Relaxed surfaces of Ag5Ga3Te8 (P-4)

Miller indices refer to the conventional cell with roughly a = 6.3 Å, c = 12.1 Å. A slab's termination, or an adsorbate's site, needn't be the most stable one. Unless it was free, the lattice is the bulk crystal's, which may come from another functional.

A (102) slab (10 Ag, 6 Ga and 16 Te atoms), relaxed in r2SCAN with the first 16 atoms held:
32
Lattice="6.2793 0 0 0 17.7095 0 0 0 21.1802" pbc="T T F"
Te 1.508 17.647 9.429
Ag 3.14 2.175 9.503
Te 1.605 4.481 9.509
Ga 3.14 6.602 9.502
Te 1.669 8.826 9.532
Ga 3.14 11.03 9.503
Ag 3.14 15.422 9.468
Te 1.556 13.154 9.553
Te 4.723 11.068 11.627
Te 4.611 6.619 11.726
Ag 0 8.804 11.717
Ga 0 13.231 11.717
Te 4.771 15.371 11.692
Ag 0 17.658 11.717
Te 4.674 2.168 11.809
Ag 0 4.411 11.752
Te 4.563 15.422 7.049
Te 4.511 1.89 7.069
Te 4.176 11.04 7.124
Te 4.619 6.589 7.387
Ag 5.766 9.011 7.915
Ag 5.746 13.101 7.855
Ga 5.735 17.518 7.897
Ag 5.667 4.146 7.988
Ga 2.65 2.221 13.326
Ga 2.569 6.574 13.319
Ag 2.545 10.807 13.28
Ag 2.549 15.585 13.253
Te 1.403 13.206 13.881
Te 1.422 0.18 14.155
Te 1.514 4.386 14.2
Te 1.346 8.572 14.222

A (102) slab (10 Ag, 6 Ga and 16 Te atoms), relaxed in r2SCAN with the first 16 atoms held:
32
Lattice="6.2793 0 0 0 17.7095 0 0 0 21.1802" pbc="T T F"
Te 1.514 4.386 5.73
Te 1.346 8.572 5.708
Te 1.422 0.18 5.775
Te 1.403 13.206 6.049
Ga 2.65 2.221 6.604
Ga 2.569 6.574 6.611
Ag 2.545 10.807 6.65
Ag 2.549 15.585 6.678
Te 4.674 2.168 8.121
Ag 0 4.411 8.178
Te 4.611 6.619 8.204
Ag 0 8.804 8.214
Ga 0 13.231 8.213
Te 4.771 15.371 8.238
Ag 0 17.658 8.214
Te 4.723 11.068 8.303
Te 1.666 4.373 10.396
Te 1.673 8.776 10.4
Te 1.589 13.165 10.372
Te 1.7 17.62 10.38
Ga 3.165 6.551 10.483
Ga 3.176 10.999 10.489
Ag 3.34 15.367 10.633
Ag 3.418 2.22 10.662
Ag 5.683 4.076 11.904
Ag 5.794 9.015 12.037
Ga 6.016 17.398 11.989
Ag 5.847 12.845 12.096
Te 4.712 6.531 12.536
Te 4.139 10.971 12.896
Te 4.866 15.305 12.9
Te 4.831 1.729 12.971

A (102) slab with CO2H added as an adsorbate (10 Ag, 1 C, 6 Ga, 1 H, 2 O and 16 Te atoms), relaxed in r2SCAN with the first 16 atoms held:
36
Lattice="6.2793 0 0 0 17.7095 0 0 0 21.1802" pbc="T T F"
Te 1.514 4.386 5.73
Te 1.346 8.572 5.708
Te 1.422 0.18 5.775
Te 1.403 13.206 6.049
Ga 2.65 2.221 6.604
Ga 2.569 6.574 6.611
Ag 2.545 10.807 6.65
Ag 2.549 15.585 6.678
Te 4.674 2.168 8.121
Ag 0 4.411 8.178
Te 4.611 6.619 8.204
Ag 0 8.804 8.214
Ga 0 13.231 8.213
Te 4.771 15.371 8.238
Ag 0 17.658 8.214
Te 4.723 11.068 8.303
Te 1.689 4.409 10.37
Te 1.653 8.772 10.396
Te 1.55 13.13 10.407
Ga 3.181 6.576 10.493
Ga 3.173 10.983 10.498
Ag 3.22 15.364 10.503
Te 1.627 17.687 10.473
Ag 3.431 2.235 10.637
Ag 5.81 4.235 11.973
Ga 5.965 0.081 12.089
Ag 5.798 9.03 12.059
Ag 5.862 12.722 12.172
Te 4.636 6.594 12.611
Te 4.978 15.43 12.747
Te 4.072 10.926 12.928
Te 4.722 2.01 13.107
H 3.366 17.646 13.885
C 3.132 15.729 13.967
O 2.526 14.761 14.296
O 2.76 16.968 14.253

A (102) slab with CO2H added as an adsorbate (10 Ag, 1 C, 6 Ga, 1 H, 2 O and 16 Te atoms), relaxed in r2SCAN with the first 16 atoms held:
36
Lattice="6.2793 0 0 0 17.7095 0 0 0 21.1802" pbc="T T F"
Te 4.511 1.89 5.819
Te 4.563 15.422 5.799
Te 4.176 11.04 5.874
Te 4.619 6.589 6.137
Ag 5.746 13.101 6.605
Ga 5.735 17.518 6.647
Ag 5.667 4.146 6.738
Ag 5.766 9.011 6.665
Ag 3.14 15.422 8.218
Te 1.508 17.647 8.179
Ag 3.14 2.175 8.253
Te 1.605 4.481 8.259
Ga 3.14 6.602 8.252
Te 1.669 8.826 8.282
Ga 3.14 11.03 8.253
Te 1.556 13.154 8.303
Ag 4.972 4.103 9.613
Te 4.742 1.542 10.399
Te 4.67 6.715 10.352
Te 4.701 10.937 10.423
Te 4.827 15.329 10.447
Ga 6.245 13.125 10.488
Ag 0.368 8.908 10.737
Ag 0.542 17.24 10.781
Te 1.364 4.218 11.162
Ga 2.944 2.169 12.081
Ga 2.812 6.304 12.11
Ag 2.49 10.558 12.104
Ag 2.6 15.509 12.076
Te 1.505 13.068 12.573
Te 1.499 8.219 13.147
Te 1.728 0.186 13.157
O 3.741 3.149 13.604
O 3.764 5.421 13.578
C 4.043 4.285 14.041
H 4.633 4.292 14.969

A (102) slab (10 Ag, 6 Ga and 16 Te atoms), relaxed in r2SCAN with the first 16 atoms held:
32
Lattice="6.2793 0 0 0 17.7095 0 0 0 21.1802" pbc="T T F"
Te 4.511 1.89 5.819
Te 4.563 15.422 5.799
Te 4.176 11.04 5.874
Te 4.619 6.589 6.137
Ag 5.746 13.101 6.605
Ga 5.735 17.518 6.647
Ag 5.667 4.146 6.738
Ag 5.766 9.011 6.665
Ag 3.14 15.422 8.218
Te 1.508 17.647 8.179
Ag 3.14 2.175 8.253
Te 1.605 4.481 8.259
Ga 3.14 6.602 8.252
Te 1.669 8.826 8.282
Ga 3.14 11.03 8.253
Te 1.556 13.154 8.303
Te 4.841 2.188 10.436
Te 4.703 11.062 10.419
Te 4.841 15.5 10.412
Te 4.629 6.712 10.467
Ga 6.252 13.264 10.476
Ag 0.108 4.526 10.608
Ag 0.252 8.924 10.683
Ag 0.315 17.634 10.716
Ga 2.886 2.246 12.036
Ag 2.6 15.587 11.973
Ga 2.645 6.591 12.108
Ag 2.5 10.775 12.057
Te 1.438 13.232 12.601
Te 1.672 4.355 12.961
Te 1.743 0.231 13.051
Te 1.441 8.534 13.161
